Relaxed structures: GaAs0.5625Sb0.4375/AlAs0.5625Sb0.4375 on AlAs0.5625Sb0.4375(001)

Each layer is strained to the substrate's lattice, and an alloy is one quasirandom cell.

Bulk GaAs0.5625Sb0.4375, strained in its (001) plane (9 As, 16 Ga and 7 Sb atoms), relaxed in r2SCAN+rVV10:
32
Lattice="8.3212 0 0 0 8.3212 0 0 0 11.6368" pbc="T T T"
Ga 0.109 0.108 0.727
Ga 4.039 0.001 0.836
Ga 0.027 4.064 0.805
Ga 4.148 4.154 0.908
As 2.038 0.031 2.242
Sb 6.268 0.018 2.224
As 2.053 4.133 2.235
As 6.278 4.122 2.24
Ga 2.069 2.089 3.64
Ga 1.986 6.235 3.552
Ga 6.245 2.155 3.747
Ga 6.358 6.143 3.661
As 0.041 2.097 5.063
As 4.111 2.1 5.059
As 0.056 6.223 5.065
Sb 4.128 6.227 5.07
Ga 0.084 0.007 6.423
Ga 0.102 4.155 6.445
Ga 4.061 0.115 6.515
Ga 4.047 4.051 6.541
As 2.043 0.034 7.937
As 2.042 4.128 7.943
Sb 6.264 0.041 7.95
Sb 6.265 4.125 7.954
Ga 2.071 6.228 9.269
Ga 1.987 2.097 9.376
Ga 6.234 6.246 9.454
Ga 6.364 2.081 9.569
As 0.067 2.101 10.939
Sb 4.125 2.093 10.937
Sb 0.046 6.231 10.927
Sb 4.102 6.224 10.935

A superlattice of the two layers (24 Al, 30 As, 24 Ga and 18 Sb atoms), relaxed in r2SCAN:
96
Lattice="8.3212 0 0 0 8.3212 0 0 0 35.0769" pbc="T T T"
Ga 0.069 0.031 0.631
Ga 4.074 0.085 0.717
Ga 0.021 4.123 0.75
Ga 4.148 4.091 0.836
As 2.044 0.031 2.12
Sb 6.262 0.018 2.174
As 2.055 4.13 2.174
As 6.272 4.12 2.191
Ga 2.013 6.246 3.483
Ga 2.052 2.077 3.576
Ga 6.338 6.141 3.617
Ga 6.263 2.155 3.705
As 0.048 2.092 5.04
As 4.108 2.095 5.011
As 0.064 6.226 5.004
Sb 4.125 6.229 5.05
Ga 0.106 4.161 6.418
Ga 0.086 8.319 6.402
Ga 4.062 0.119 6.496
Ga 4.047 4.044 6.517
As 2.044 0.032 7.928
Sb 6.266 0.038 7.946
As 2.044 4.126 7.935
Sb 6.268 4.125 7.95
Ga 2.075 6.227 9.276
Ga 1.987 2.094 9.382
Ga 6.235 6.247 9.468
Ga 6.364 2.077 9.581
As 0.071 2.096 10.961
Sb 4.121 2.088 10.965
Sb 0.052 6.234 10.952
Sb 4.1 6.228 10.959
Ga 0.119 0.11 12.413
Ga 0.027 4.06 12.473
Ga 4.029 8.319 12.523
Ga 4.147 4.156 12.577
Sb 6.27 0.019 13.905
As 2.051 4.132 13.916
As 6.279 4.12 13.915
As 2.038 0.031 13.969
Ga 6.368 6.141 15.343
Ga 1.973 6.208 15.282
Ga 2.081 2.119 15.372
Ga 6.236 2.157 15.437
As 0.022 2.118 16.783
As 4.136 2.128 16.814
As 0.031 6.199 16.815
Sb 4.149 6.208 16.769
Al 0.08 0.025 18.112
Al 4.063 0.099 18.212
Al 0.018 4.129 18.234
Al 4.151 4.077 18.336
As 2.038 0.034 19.624
Sb 6.267 0.023 19.67
As 2.05 4.13 19.663
As 6.278 4.12 19.682
Al 2.002 6.244 20.976
Al 2.049 2.082 21.072
Al 6.346 6.135 21.121
Al 6.263 2.168 21.215
As 0.051 2.094 22.544
As 4.101 2.097 22.508
As 0.068 6.227 22.517
Sb 4.12 6.232 22.558
Al 0.097 0.002 23.909
Al 0.113 4.16 23.925
Al 4.05 0.132 24.014
Al 4.034 4.036 24.032
As 2.038 0.039 25.46
Sb 6.27 0.045 25.463
As 2.036 4.123 25.464
Sb 6.269 4.121 25.467
Al 2.069 6.228 26.799
Al 1.977 2.096 26.916
Al 6.234 6.248 27.01
Al 6.375 2.078 27.131
As 0.081 2.101 28.519
Sb 4.112 2.093 28.512
Sb 0.059 6.231 28.516
Sb 4.086 6.224 28.514
Al 0.129 0.119 29.983
Al 0.029 4.051 30.049
Al 4.015 0 30.098
Al 4.141 4.155 30.159
Sb 6.27 0.025 31.487
As 2.046 4.127 31.504
As 6.28 4.117 31.483
As 2.032 0.036 31.562
Al 6.381 6.129 32.926
Al 1.957 6.21 32.861
Al 2.082 2.117 32.965
Al 6.232 2.173 33.03
Sb 4.148 6.207 34.348
As 0.019 2.119 34.353
As 4.136 2.128 34.394
As 0.03 6.198 34.398
